Relaxed surfaces of Ti3Fe2O9 (C2/c)

Miller indices refer to the conventional cell with roughly a = 17.1 Å, b = 5.0 Å, c = 7.1 Å, beta = 106.8°. A slab's termination, or an adsorbate's site, needn't be the most stable one. Unless it was free, the lattice is the bulk crystal's, which may come from another functional.

A (001) slab with OH added as an adsorbate (Fe16HO73Ti24, net moment 1 μB), relaxed in r2SCAN with the first 31 atoms held:
114
Lattice="4.9736 0 0 0 17.0858 0 0 0 28.2941" pbc="T T F"
O 3.967 0.254 6.149
O 3.383 5.354 6.639
O 0.946 13.779 6.66
O 1.613 1.416 6.91
O 4.151 9.789 7.025
Fe 2.522 16.649 7.119
O 0.774 6.395 7.177
O 3.308 14.831 7.25
Fe 4.841 8.004 7.422
Ti 4.915 0.898 7.481
O 4.158 2.762 7.536
Ti 4.746 4.538 7.534
O 1.762 11.209 7.566
Ti 2.364 13.134 7.561
O 0.762 16.193 7.85
O 3.079 7.709 7.958
O 1.565 4.118 8.131
Ti 2.365 5.896 8.073
Ti 2.633 9.611 8.081
Ti 4.956 14.511 8.079
O 4.128 12.59 8.18
Fe 2.421 2.426 8.368
Fe 0.1 11.062 8.543
O 3.297 0.407 8.663
O 0.858 8.946 8.73
O 4.046 5.172 9.067
O 1.607 13.657 9.098
O 0.931 1.48 9.456
O 3.488 10.057 9.596
O 1.619 6.281 9.968
O 4.133 14.8 9.98
O 3.324 2.539 10.284
Fe 2.513 0.453 10.44
O 0.874 11.064 10.39
Fe 0.082 8.997 10.607
O 4.133 7.369 10.69
O 1.652 15.878 10.684
Ti 0.061 5.524 10.796
Ti 2.551 14.087 10.812
Ti 0.024 1.963 11.019
O 0.762 3.787 11.026
O 3.261 12.312 11.109
O 4.256 0.176 11.303
O 1.809 8.73 11.373
Ti 2.487 10.56 11.394
Ti 2.524 6.937 11.611
Ti 0.023 15.537 11.584
O 3.357 5.154 11.693
O 0.891 13.698 11.724
Fe 2.503 3.484 11.867
O 1.697 1.441 11.997
Fe 0.008 12.093 11.961
O 4.199 9.974 12.107
O 0.862 6.212 12.417
O 3.368 14.747 12.422
O 4.066 2.49 12.864
O 1.59 11.029 12.959
O 3.356 7.309 13.367
O 0.878 15.855 13.354
O 1.671 3.538 13.702
Fe 2.49 1.44 13.811
O 4.192 12.074 13.794
Fe 0.017 10 13.946
O 0.883 8.362 14.092
O 3.37 16.895 14.06
Ti 0.028 6.535 14.181
Ti 2.521 15.089 14.162
O 4.245 4.798 14.422
Ti 4.959 2.98 14.506
O 1.788 13.325 14.459
O 0.762 1.192 14.703
O 3.253 9.74 14.765
Ti 2.542 11.558 14.756
Ti 2.555 7.965 14.983
Ti 0.068 16.531 14.95
O 1.642 6.164 15.095
O 4.133 14.715 15.084
Fe 2.501 4.498 15.242
Fe 0.055 13.096 15.288
O 3.297 2.424 15.406
O 0.849 10.968 15.503
O 4.131 7.245 15.825
O 1.641 15.77 15.806
O 0.895 3.484 16.254
O 3.431 12.04 16.343
O 1.606 8.376 16.71
O 4.05 16.901 16.678
O 3.302 4.549 17.017
O 0.865 13.113 17.056
Fe 2.471 2.449 17.229
Fe 0.03 11.044 17.329
O 1.607 0.815 17.613
Ti 4.948 7.558 17.702
O 4.133 9.442 17.661
Ti 2.424 16.09 17.672
O 0.739 5.828 17.915
O 3.366 14.381 17.895
Ti 0.066 3.935 17.996
Ti 4.783 0.382 18.206
O 4.187 2.211 18.154
Ti 2.345 8.946 18.24
O 1.754 10.805 18.245
Ti 2.481 12.602 18.176
Fe 2.527 5.418 18.485
O 0.768 15.635 18.494
O 3.319 7.186 18.556
Fe 0.038 13.915 18.611
O 1.641 3.53 18.743
O 4.178 12.232 18.858
O 0.96 8.214 19.145
O 3.403 16.739 19.112
O 1.437 13.34 19.507
O 3.966 4.644 19.598
H 4.42 5.323 20.109

A (001) slab with O added as an adsorbate (Fe16O73Ti24), relaxed in r2SCAN with the first 31 atoms held:
113
Lattice="4.9736 0 0 0 17.0858 0 0 0 28.2941" pbc="T T F"
O 3.967 0.254 6.149
O 3.383 5.354 6.639
O 0.946 13.779 6.66
O 1.613 1.416 6.91
O 4.151 9.789 7.025
Fe 2.522 16.649 7.119
O 0.774 6.395 7.177
O 3.308 14.831 7.25
Fe 4.841 8.004 7.422
Ti 4.915 0.898 7.481
O 4.158 2.762 7.536
Ti 4.746 4.538 7.534
O 1.762 11.209 7.566
Ti 2.364 13.134 7.561
O 0.762 16.193 7.85
O 3.079 7.709 7.958
O 1.565 4.118 8.131
Ti 2.365 5.896 8.073
Ti 2.633 9.611 8.081
Ti 4.956 14.511 8.079
O 4.128 12.59 8.18
Fe 2.421 2.426 8.368
Fe 0.1 11.062 8.543
O 3.297 0.407 8.663
O 0.858 8.946 8.73
O 4.046 5.172 9.067
O 1.607 13.657 9.098
O 0.931 1.48 9.456
O 3.488 10.057 9.596
O 1.619 6.281 9.968
O 4.133 14.8 9.98
O 3.318 2.541 10.269
Fe 2.519 0.435 10.443
O 0.872 11.057 10.395
Fe 0.08 9.011 10.615
O 4.132 7.372 10.699
O 1.647 15.877 10.686
Ti 0.054 5.536 10.799
Ti 2.555 14.086 10.818
Ti 0.02 1.949 10.987
O 0.748 3.786 11.015
O 3.263 12.313 11.115
O 4.255 0.179 11.304
O 1.807 8.724 11.382
Ti 2.484 10.571 11.406
Ti 2.52 6.947 11.612
Ti 0.024 15.521 11.602
O 3.354 5.149 11.692
O 0.889 13.7 11.727
Fe 2.482 3.489 11.828
O 1.693 1.448 11.987
Fe 0.004 12.094 11.993
O 4.197 9.973 12.119
O 0.859 6.209 12.423
O 3.365 14.751 12.427
O 4.052 2.492 12.833
O 1.588 11.028 12.962
O 3.352 7.293 13.383
O 0.874 15.859 13.361
O 1.679 3.549 13.684
Fe 2.468 1.417 13.806
O 4.198 12.07 13.806
Fe 0.015 10.023 13.975
O 0.877 8.359 14.116
O 3.366 16.904 14.069
Ti 0.043 6.563 14.19
Ti 2.504 15.082 14.188
Ti 4.949 2.953 14.387
O 4.268 4.791 14.447
O 1.777 13.335 14.484
O 0.754 1.208 14.687
O 3.25 9.727 14.777
Ti 2.525 11.57 14.804
Ti 2.566 7.977 14.998
Ti 0.058 16.515 14.981
O 1.642 6.142 15.118
O 4.132 14.724 15.095
Fe 2.535 4.497 15.206
Fe 0.043 13.088 15.35
O 3.32 2.463 15.393
O 0.852 10.976 15.522
O 4.123 7.222 15.845
O 1.635 15.785 15.808
O 0.948 3.481 16.229
O 3.437 12.042 16.331
O 1.612 8.333 16.734
O 4.081 16.923 16.695
O 3.246 4.552 17.132
O 0.827 13.111 17.129
Fe 2.546 2.41 17.233
Fe 4.945 11.111 17.424
O 1.616 0.876 17.562
O 4.121 9.412 17.632
Ti 0.014 3.939 17.696
Ti 4.923 7.634 17.729
Ti 2.457 16.078 17.712
O 3.265 14.403 17.936
O 0.58 5.735 17.99
Ti 4.836 0.368 18.235
O 4.229 2.274 18.187
O 1.712 10.769 18.248
Ti 2.331 9.009 18.251
Ti 2.451 12.631 18.316
Fe 2.406 5.677 18.48
O 0.813 15.759 18.555
O 3.345 7.253 18.668
Fe 0.049 13.947 18.685
O 1.533 3.375 18.909
O 4.123 12.102 18.887
O 0.968 8.177 19.148
O 3.411 16.814 19.127
O 1.5 13.259 19.65
O 2.321 4.262 19.683

A (001) slab with O2H added as an adsorbate (Fe16HO74Ti24, net moment 1 μB), relaxed in r2SCAN with the first 31 atoms held:
115
Lattice="4.9736 0 0 0 17.0858 0 0 0 28.2941" pbc="T T F"
O 3.967 0.254 6.149
O 3.383 5.354 6.639
O 0.946 13.779 6.66
O 1.613 1.416 6.91
O 4.151 9.789 7.025
Fe 2.522 16.649 7.119
O 0.774 6.395 7.177
O 3.308 14.831 7.25
Fe 4.841 8.004 7.422
Ti 4.915 0.898 7.481
O 4.158 2.762 7.536
Ti 4.746 4.538 7.534
O 1.762 11.209 7.566
Ti 2.364 13.134 7.561
O 0.762 16.193 7.85
O 3.079 7.709 7.958
O 1.565 4.118 8.131
Ti 2.365 5.896 8.073
Ti 2.633 9.611 8.081
Ti 4.956 14.511 8.079
O 4.128 12.59 8.18
Fe 2.421 2.426 8.368
Fe 0.1 11.062 8.543
O 3.297 0.407 8.663
O 0.858 8.946 8.73
O 4.046 5.172 9.067
O 1.607 13.657 9.098
O 0.931 1.48 9.456
O 3.488 10.057 9.596
O 1.619 6.281 9.968
O 4.133 14.8 9.98
O 3.323 2.538 10.275
Fe 2.525 0.438 10.446
O 0.87 11.06 10.396
Fe 0.078 9.015 10.614
O 4.134 7.373 10.692
O 1.65 15.879 10.69
Ti 0.054 5.528 10.791
Ti 2.56 14.096 10.813
Ti 0.027 1.943 10.994
O 0.752 3.786 11.018
O 3.259 12.316 11.116
O 4.26 0.178 11.307
O 1.805 8.728 11.378
Ti 2.48 10.577 11.406
Ti 2.525 6.953 11.6
Ti 0.03 15.519 11.617
O 3.357 5.153 11.69
O 0.889 13.703 11.73
Fe 2.488 3.49 11.831
O 1.699 1.449 11.993
Fe 0 12.099 11.994
O 4.191 9.976 12.118
O 0.858 6.211 12.414
O 3.367 14.752 12.433
O 4.063 2.491 12.84
O 1.581 11.033 12.964
O 3.348 7.302 13.369
O 0.879 15.858 13.368
O 1.701 3.551 13.687
Fe 2.486 1.432 13.818
O 4.186 12.07 13.81
Fe 4.973 10.028 13.973
O 0.87 8.363 14.091
O 3.374 16.91 14.077
Ti 0.041 6.556 14.155
Ti 2.513 15.086 14.197
Ti 4.967 2.955 14.392
O 4.278 4.799 14.437
O 1.773 13.34 14.496
O 0.768 1.209 14.688
O 3.237 9.726 14.781
Ti 2.511 11.57 14.803
Ti 2.538 7.977 14.979
Ti 0.069 16.519 14.99
O 1.645 6.147 15.089
O 4.137 14.727 15.108
Fe 2.559 4.513 15.225
O 3.354 2.484 15.421
Fe 0.035 13.078 15.359
O 0.834 10.971 15.524
O 4.117 7.235 15.821
O 1.646 15.802 15.819
O 0.995 3.482 16.185
O 3.42 12.025 16.339
O 1.543 8.341 16.705
O 4.1 16.944 16.703
O 0.814 13.105 17.131
O 3.332 4.594 17.154
Fe 2.591 2.459 17.287
Fe 4.898 11.064 17.433
O 1.653 0.916 17.612
Ti 0.131 3.935 17.689
Ti 4.852 7.543 17.663
O 4.058 9.359 17.693
Ti 2.476 16.088 17.725
O 0.634 5.79 17.867
O 3.254 14.399 17.949
Ti 4.86 0.387 18.24
O 4.277 2.304 18.224
Ti 2.256 8.965 18.224
O 1.674 10.736 18.242
Ti 2.428 12.612 18.309
O 3.242 7.044 18.511
O 0.828 15.764 18.547
Fe 2.383 5.423 18.621
O 1.68 3.665 18.744
Fe 0.039 13.946 18.676
O 4.101 12.083 18.879
O 3.444 16.819 19.139
O 0.909 8.136 19.16
O 1.481 13.243 19.645
O 2.049 5.571 20.417
H 1.487 7.343 20.506
O 2.155 6.791 21.016

A (001) slab with O2H added as an adsorbate (Fe16HO74Ti24, net moment 1 μB), relaxed in r2SCAN with the first 31 atoms held:
115
Lattice="4.9736 0 0 0 17.0858 0 0 0 28.2941" pbc="T T F"
O 3.967 0.254 6.149
O 3.383 5.354 6.639
O 0.946 13.779 6.66
O 1.613 1.416 6.91
O 4.151 9.789 7.025
Fe 2.522 16.649 7.119
O 0.774 6.395 7.177
O 3.308 14.831 7.25
Fe 4.841 8.004 7.422
Ti 4.915 0.898 7.481
O 4.158 2.762 7.536
Ti 4.746 4.538 7.534
O 1.762 11.209 7.566
Ti 2.364 13.134 7.561
O 0.762 16.193 7.85
O 3.079 7.709 7.958
O 1.565 4.118 8.131
Ti 2.365 5.896 8.073
Ti 2.633 9.611 8.081
Ti 4.956 14.511 8.079
O 4.128 12.59 8.18
Fe 2.421 2.426 8.368
Fe 0.1 11.062 8.543
O 3.297 0.407 8.663
O 0.858 8.946 8.73
O 4.046 5.172 9.067
O 1.607 13.657 9.098
O 0.931 1.48 9.456
O 3.488 10.057 9.596
O 1.619 6.281 9.968
O 4.133 14.8 9.98
O 3.323 2.538 10.285
Fe 2.519 0.452 10.448
O 0.874 11.062 10.39
Fe 0.085 8.995 10.607
O 4.134 7.368 10.695
O 1.652 15.881 10.682
Ti 0.064 5.533 10.794
Ti 2.553 14.086 10.813
Ti 0.027 1.963 11.007
O 0.758 3.787 11.025
O 3.262 12.311 11.109
O 4.258 0.18 11.305
O 1.811 8.726 11.374
Ti 2.49 10.557 11.394
Ti 2.528 6.934 11.626
Ti 0.025 15.535 11.584
O 3.357 5.151 11.694
O 0.891 13.699 11.722
Fe 2.493 3.488 11.865
O 1.697 1.452 12.003
Fe 0.01 12.091 11.96
O 4.2 9.97 12.107
O 0.863 6.205 12.421
O 3.367 14.752 12.419
O 4.062 2.498 12.862
O 1.591 11.025 12.956
O 3.355 7.297 13.374
O 0.876 15.86 13.35
O 1.676 3.55 13.712
Fe 2.484 1.45 13.832
O 4.194 12.07 13.789
Fe 0.019 9.994 13.948
O 0.886 8.352 14.088
O 3.368 16.906 14.063
Ti 0.039 6.54 14.192
Ti 2.517 15.088 14.164
Ti 4.96 2.986 14.454
O 4.248 4.8 14.455
O 1.789 13.324 14.451
O 0.757 1.2 14.708
O 3.254 9.734 14.764
Ti 2.544 11.556 14.752
Ti 0.065 16.531 14.949
Ti 2.558 7.959 14.999
O 1.647 6.149 15.116
O 4.134 14.714 15.073
Fe 2.535 4.495 15.309
Fe 0.057 13.096 15.286
O 3.304 2.462 15.422
O 0.851 10.968 15.496
O 4.132 7.238 15.822
O 1.641 15.765 15.798
O 0.921 3.495 16.239
O 3.433 12.041 16.334
O 1.581 8.371 16.697
O 4.059 16.878 16.676
O 0.868 13.116 17.051
O 3.304 4.558 17.165
Fe 2.5 2.426 17.283
Fe 0.028 11.044 17.323
O 1.617 0.79 17.599
O 4.123 9.449 17.643
Ti 4.923 7.561 17.726
Ti 2.432 16.075 17.671
Ti 0.111 3.901 17.875
O 3.372 14.371 17.89
O 0.658 5.789 18.026
O 4.213 2.177 18.13
Ti 4.797 0.355 18.205
Ti 2.332 8.948 18.222
O 1.749 10.811 18.231
Ti 2.48 12.597 18.175
O 3.28 7.224 18.497
O 0.777 15.621 18.496
Fe 2.462 5.452 18.63
Fe 0.04 13.904 18.613
O 1.62 3.451 18.744
O 4.179 12.224 18.854
O 0.942 8.23 19.138
O 3.409 16.725 19.109
O 1.439 13.331 19.508
O 4.26 4.186 20.032
O 3.198 5.132 20.332
H 0.001 4.52 20.595

A (001) slab with OH added as an adsorbate (Fe16HO73Ti24, net moment 1 μB), relaxed in r2SCAN with the first 31 atoms held:
114
Lattice="4.9736 0 0 0 17.0858 0 0 0 28.2941" pbc="T T F"
O 3.967 0.254 6.149
O 3.383 5.354 6.639
O 0.946 13.779 6.66
O 1.613 1.416 6.91
O 4.151 9.789 7.025
Fe 2.522 16.649 7.119
O 0.774 6.395 7.177
O 3.308 14.831 7.25
Fe 4.841 8.004 7.422
Ti 4.915 0.898 7.481
O 4.158 2.762 7.536
Ti 4.746 4.538 7.534
O 1.762 11.209 7.566
Ti 2.364 13.134 7.561
O 0.762 16.193 7.85
O 3.079 7.709 7.958
O 1.565 4.118 8.131
Ti 2.365 5.896 8.073
Ti 2.633 9.611 8.081
Ti 4.956 14.511 8.079
O 4.128 12.59 8.18
Fe 2.421 2.426 8.368
Fe 0.1 11.062 8.543
O 3.297 0.407 8.663
O 0.858 8.946 8.73
O 4.046 5.172 9.067
O 1.607 13.657 9.098
O 0.931 1.48 9.456
O 3.488 10.057 9.596
O 1.619 6.281 9.968
O 4.133 14.8 9.98
O 3.323 2.538 10.274
Fe 2.53 0.434 10.444
O 0.873 11.064 10.394
Fe 0.084 9.009 10.615
O 4.134 7.374 10.697
O 1.654 15.88 10.69
Ti 0.055 5.524 10.801
Ti 2.584 14.129 10.783
Ti 0.025 1.934 10.996
O 0.754 3.786 11.022
O 3.259 12.32 11.116
O 4.261 0.178 11.309
O 1.809 8.732 11.379
Ti 2.492 10.586 11.399
Ti 2.522 6.953 11.602
O 3.356 5.152 11.694
O 0.888 13.712 11.731
Ti 0.058 15.53 11.695
Fe 2.491 3.485 11.83
O 1.699 1.445 11.99
Fe 0.01 12.112 11.965
O 4.197 9.978 12.116
O 0.859 6.214 12.423
O 3.372 14.762 12.436
O 4.064 2.488 12.84
O 1.587 11.037 12.965
O 3.354 7.304 13.378
O 0.882 15.869 13.37
O 1.699 3.536 13.691
Fe 2.467 1.416 13.81
O 4.19 12.085 13.802
Fe 0.012 10.021 13.959
O 0.878 8.367 14.102
O 3.372 16.911 14.097
Ti 0.046 6.55 14.182
Ti 2.488 15.149 14.152
Ti 4.965 2.928 14.401
O 4.29 4.792 14.434
O 1.789 13.347 14.469
O 0.761 1.196 14.698
O 3.248 9.748 14.775
Ti 2.53 11.598 14.762
Ti 2.559 7.989 14.979
O 1.654 6.149 15.109
O 4.133 14.75 15.112
Fe 2.561 4.498 15.201
Ti 0.004 16.551 15.194
Fe 0.049 13.13 15.294
O 3.345 2.451 15.409
O 0.842 10.979 15.515
O 4.119 7.262 15.834
O 1.638 15.792 15.825
O 0.995 3.446 16.219
O 3.423 12.06 16.347
O 1.572 8.378 16.724
O 4.086 16.938 16.773
O 3.345 4.576 17.073
O 0.859 13.128 17.062
Fe 2.576 2.403 17.247
Fe 0.004 11.087 17.341
O 1.596 0.863 17.566
Ti 0.136 3.884 17.739
Ti 4.867 7.626 17.708
O 4.084 9.448 17.68
Ti 2.507 16.215 17.653
O 0.589 5.818 17.852
O 3.361 14.431 17.931
O 4.215 2.299 18.242
Ti 2.48 12.671 18.194
Ti 2.278 8.994 18.252
O 1.722 10.815 18.252
Fe 2.355 5.516 18.37
O 0.779 15.654 18.496
O 3.265 7.147 18.593
Fe 0.044 13.976 18.617
Ti 4.928 0.44 18.71
O 1.656 3.73 18.773
O 4.171 12.259 18.852
O 0.914 8.2 19.147
O 3.326 16.83 19.197
O 1.435 13.36 19.521
O 0.784 0.798 20.254
H 1.736 0.672 20.378

A (001) slab with O added as an adsorbate (Fe16O73Ti24, net moment 2 μB), relaxed in r2SCAN with the first 31 atoms held:
113
Lattice="4.9736 0 0 0 17.0858 0 0 0 28.2941" pbc="T T F"
O 3.967 0.254 6.149
O 3.383 5.354 6.639
O 0.946 13.779 6.66
O 1.613 1.416 6.91
O 4.151 9.789 7.025
Fe 2.522 16.649 7.119
O 0.774 6.395 7.177
O 3.308 14.831 7.25
Fe 4.841 8.004 7.422
Ti 4.915 0.898 7.481
O 4.158 2.762 7.536
Ti 4.746 4.538 7.534
O 1.762 11.209 7.566
Ti 2.364 13.134 7.561
O 0.762 16.193 7.85
O 3.079 7.709 7.958
O 1.565 4.118 8.131
Ti 2.365 5.896 8.073
Ti 2.633 9.611 8.081
Ti 4.956 14.511 8.079
O 4.128 12.59 8.18
Fe 2.421 2.426 8.368
Fe 0.1 11.062 8.543
O 3.297 0.407 8.663
O 0.858 8.946 8.73
O 4.046 5.172 9.067
O 1.607 13.657 9.098
O 0.931 1.48 9.456
O 3.488 10.057 9.596
O 1.619 6.281 9.968
O 4.133 14.8 9.98
O 3.322 2.538 10.275
Fe 2.529 0.435 10.444
O 0.873 11.065 10.393
Fe 0.083 9.008 10.614
O 4.134 7.374 10.697
O 1.654 15.88 10.691
Ti 0.056 5.526 10.8
Ti 2.582 14.125 10.784
Ti 0.025 1.936 10.996
O 0.753 3.786 11.021
O 3.259 12.32 11.115
O 4.261 0.177 11.308
O 1.809 8.732 11.379
Ti 2.491 10.584 11.398
Ti 2.522 6.951 11.604
O 3.355 5.153 11.693
O 0.889 13.712 11.73
Ti 0.058 15.531 11.689
Fe 2.49 3.486 11.83
O 1.698 1.445 11.99
Fe 0.01 12.111 11.965
O 4.197 9.979 12.115
O 0.859 6.215 12.423
O 3.372 14.761 12.436
O 4.063 2.487 12.841
O 1.587 11.039 12.964
O 3.354 7.305 13.377
O 0.883 15.867 13.372
O 1.696 3.537 13.688
Fe 2.466 1.418 13.811
O 4.19 12.086 13.8
Fe 0.012 10.021 13.958
O 0.878 8.368 14.101
Ti 2.49 15.151 14.147
O 3.371 16.911 14.09
Ti 0.045 6.551 14.183
Ti 4.964 2.928 14.402
O 4.289 4.793 14.432
O 1.79 13.349 14.471
O 0.761 1.199 14.704
O 3.248 9.749 14.774
Ti 2.531 11.599 14.761
Ti 2.558 7.99 14.979
O 1.653 6.15 15.107
O 4.134 14.749 15.11
Fe 2.56 4.498 15.198
Ti 0.001 16.549 15.187
Fe 0.05 13.129 15.294
O 3.341 2.455 15.408
O 0.843 10.979 15.513
O 4.12 7.262 15.832
O 1.643 15.804 15.836
O 0.994 3.45 16.214
O 3.426 12.057 16.345
O 1.573 8.378 16.723
O 4.075 16.941 16.755
O 3.344 4.586 17.07
O 0.862 13.124 17.061
Fe 2.574 2.417 17.256
Fe 0.008 11.084 17.34
O 1.616 0.866 17.629
Ti 0.133 3.889 17.733
Ti 4.868 7.627 17.708
O 4.085 9.448 17.677
Ti 2.507 16.198 17.653
O 0.59 5.822 17.852
O 3.365 14.423 17.923
O 4.216 2.304 18.216
Ti 2.483 12.665 18.192
Ti 2.279 8.991 18.253
O 1.724 10.812 18.251
Fe 2.354 5.517 18.374
O 0.793 15.643 18.49
O 3.265 7.147 18.593
Fe 0.048 13.97 18.618
Ti 4.922 0.434 18.689
O 1.657 3.729 18.764
O 4.174 12.254 18.851
O 0.914 8.202 19.146
O 3.378 16.789 19.198
O 1.439 13.353 19.519
O 0.705 0.906 20.282

A (001) slab with O2H added as an adsorbate (Fe16HO74Ti24, net moment 1 μB), relaxed in r2SCAN with the first 31 atoms held:
115
Lattice="4.9736 0 0 0 17.0858 0 0 0 28.2941" pbc="T T F"
O 3.967 0.254 6.149
O 3.383 5.354 6.639
O 0.946 13.779 6.66
O 1.613 1.416 6.91
O 4.151 9.789 7.025
Fe 2.522 16.649 7.119
O 0.774 6.395 7.177
O 3.308 14.831 7.25
Fe 4.841 8.004 7.422
Ti 4.915 0.898 7.481
O 4.158 2.762 7.536
Ti 4.746 4.538 7.534
O 1.762 11.209 7.566
Ti 2.364 13.134 7.561
O 0.762 16.193 7.85
O 3.079 7.709 7.958
O 1.565 4.118 8.131
Ti 2.365 5.896 8.073
Ti 2.633 9.611 8.081
Ti 4.956 14.511 8.079
O 4.128 12.59 8.18
Fe 2.421 2.426 8.368
Fe 0.1 11.062 8.543
O 3.297 0.407 8.663
O 0.858 8.946 8.73
O 4.046 5.172 9.067
O 1.607 13.657 9.098
O 0.931 1.48 9.456
O 3.488 10.057 9.596
O 1.619 6.281 9.968
O 4.133 14.8 9.98
O 3.323 2.537 10.27
Fe 2.528 0.433 10.444
O 0.87 11.063 10.395
Fe 0.079 9.013 10.615
O 4.133 7.374 10.695
O 1.651 15.878 10.692
Ti 0.056 5.533 10.797
Ti 2.57 14.103 10.8
Ti 0.027 1.941 10.992
O 0.752 3.786 11.017
O 3.259 12.319 11.116
O 4.261 0.175 11.307
O 1.806 8.73 11.379
Ti 2.483 10.578 11.407
Ti 2.522 6.953 11.607
Ti 0.043 15.522 11.647
O 3.355 5.153 11.691
O 0.889 13.707 11.73
Fe 2.489 3.488 11.82
O 1.701 1.442 11.986
Fe 0.004 12.103 11.986
O 4.192 9.978 12.118
O 0.858 6.216 12.419
O 3.368 14.755 12.437
O 4.067 2.484 12.833
O 1.583 11.036 12.964
O 3.346 7.303 13.375
O 0.88 15.86 13.376
O 1.706 3.537 13.677
Fe 2.48 1.418 13.803
O 4.189 12.078 13.808
Fe 0.005 10.031 13.971
O 0.868 8.366 14.103
O 3.377 16.907 14.085
Ti 0.04 6.564 14.176
Ti 2.505 15.1 14.176
Ti 4.963 2.938 14.388
O 4.293 4.79 14.415
O 1.777 13.347 14.49
O 0.771 1.202 14.687
O 3.24 9.736 14.777
Ti 2.516 11.578 14.799
Ti 2.548 7.984 14.988
O 1.647 6.145 15.1
O 4.136 14.737 15.114
Ti 0.047 16.528 15.057
Fe 2.564 4.503 15.173
Fe 0.037 13.094 15.339
O 3.358 2.457 15.403
O 0.838 10.98 15.524
O 4.107 7.244 15.827
O 1.649 15.806 15.829
O 1.004 3.459 16.202
O 3.422 12.041 16.339
O 1.559 8.352 16.726
O 4.122 16.952 16.738
O 3.35 4.577 17.055
O 0.822 13.113 17.118
Fe 2.586 2.45 17.255
Fe 4.919 11.095 17.414
O 1.647 0.918 17.607
Ti 0.143 3.911 17.709
Ti 4.853 7.63 17.709
O 4.057 9.409 17.663
Ti 2.491 16.1 17.692
O 0.586 5.814 17.833
O 3.267 14.412 17.933
O 4.244 2.317 18.242
Fe 2.354 5.526 18.349
Ti 2.261 8.982 18.256
O 1.679 10.763 18.259
Ti 2.44 12.623 18.302
Ti 4.879 0.399 18.353
O 3.263 7.13 18.618
O 0.837 15.756 18.555
Fe 0.048 13.959 18.652
O 1.665 3.745 18.766
O 4.114 12.117 18.881
O 0.9 8.171 19.152
O 3.416 16.803 19.155
O 1.488 13.271 19.634
O 0.635 0.705 20.424
O 1.739 1.428 20.582
H 2.037 1.197 21.484

A (001) slab with O2H added as an adsorbate (Fe16HO74Ti24, net moment 1 μB), relaxed in r2SCAN with the first 31 atoms held:
115
Lattice="4.9736 0 0 0 17.0858 0 0 0 28.2941" pbc="T T F"
O 3.967 0.254 6.149
O 3.383 5.354 6.639
O 0.946 13.779 6.66
O 1.613 1.416 6.91
O 4.151 9.789 7.025
Fe 2.522 16.649 7.119
O 0.774 6.395 7.177
O 3.308 14.831 7.25
Fe 4.841 8.004 7.422
Ti 4.915 0.898 7.481
O 4.158 2.762 7.536
Ti 4.746 4.538 7.534
O 1.762 11.209 7.566
Ti 2.364 13.134 7.561
O 0.762 16.193 7.85
O 3.079 7.709 7.958
O 1.565 4.118 8.131
Ti 2.365 5.896 8.073
Ti 2.633 9.611 8.081
Ti 4.956 14.511 8.079
O 4.128 12.59 8.18
Fe 2.421 2.426 8.368
Fe 0.1 11.062 8.543
O 3.297 0.407 8.663
O 0.858 8.946 8.73
O 4.046 5.172 9.067
O 1.607 13.657 9.098
O 0.931 1.48 9.456
O 3.488 10.057 9.596
O 1.619 6.281 9.968
O 4.133 14.8 9.98
O 3.322 2.536 10.269
Fe 2.528 0.434 10.444
O 0.87 11.063 10.395
Fe 0.078 9.013 10.615
O 4.133 7.374 10.694
O 1.651 15.878 10.694
Ti 0.057 5.535 10.797
Ti 2.568 14.1 10.799
Ti 0.028 1.943 10.992
O 0.752 3.785 11.015
O 3.259 12.32 11.116
O 4.261 0.175 11.307
O 1.805 8.731 11.379
Ti 2.482 10.578 11.407
Ti 2.522 6.953 11.609
Ti 0.043 15.523 11.644
O 3.355 5.153 11.69
O 0.889 13.708 11.731
Fe 2.491 3.489 11.818
O 1.7 1.442 11.987
Fe 0.003 12.103 11.989
O 4.192 9.979 12.117
O 0.858 6.217 12.417
O 3.367 14.755 12.438
O 4.068 2.484 12.83
O 1.582 11.037 12.963
O 3.346 7.304 13.374
O 0.875 15.86 13.381
O 1.705 3.539 13.674
Fe 2.48 1.419 13.804
O 4.189 12.078 13.809
Fe 0.004 10.03 13.971
O 0.869 8.367 14.102
O 3.371 16.905 14.089
Ti 0.036 6.568 14.177
Ti 2.503 15.092 14.172
Ti 4.969 2.944 14.383
O 4.293 4.789 14.413
O 1.774 13.347 14.493
O 0.768 1.2 14.688
O 3.239 9.735 14.777
Ti 2.515 11.574 14.801
Ti 2.546 7.983 14.993
O 1.647 6.147 15.097
O 4.131 14.735 15.116
Ti 0.04 16.529 15.055
Fe 2.565 4.509 15.176
Fe 0.035 13.091 15.348
O 3.355 2.456 15.393
O 0.839 10.978 15.524
O 4.108 7.24 15.824
O 1.643 15.805 15.834
O 1.006 3.462 16.193
O 3.423 12.038 16.339
O 1.563 8.346 16.727
O 4.105 16.944 16.749
O 3.349 4.575 17.058
O 0.824 13.106 17.124
Fe 2.602 2.458 17.236
Fe 4.919 11.085 17.418
O 1.645 0.926 17.602
Ti 0.154 3.906 17.712
Ti 4.857 7.62 17.714
O 4.059 9.399 17.66
Ti 2.501 16.072 17.671
O 0.598 5.808 17.836
O 3.266 14.406 17.934
O 4.25 2.312 18.209
Ti 4.941 0.407 18.33
Ti 2.267 8.97 18.26
O 1.68 10.753 18.258
Ti 2.44 12.605 18.309
Fe 2.361 5.51 18.371
O 0.841 15.761 18.531
O 3.265 7.122 18.615
Fe 0.055 13.947 18.664
O 1.671 3.724 18.762
O 4.115 12.102 18.88
O 0.9 8.163 19.152
O 3.396 16.806 19.172
O 1.499 13.26 19.641
H 3.673 0.041 20.448
O 0.362 0.841 20.424
O 4.353 0.466 21.202
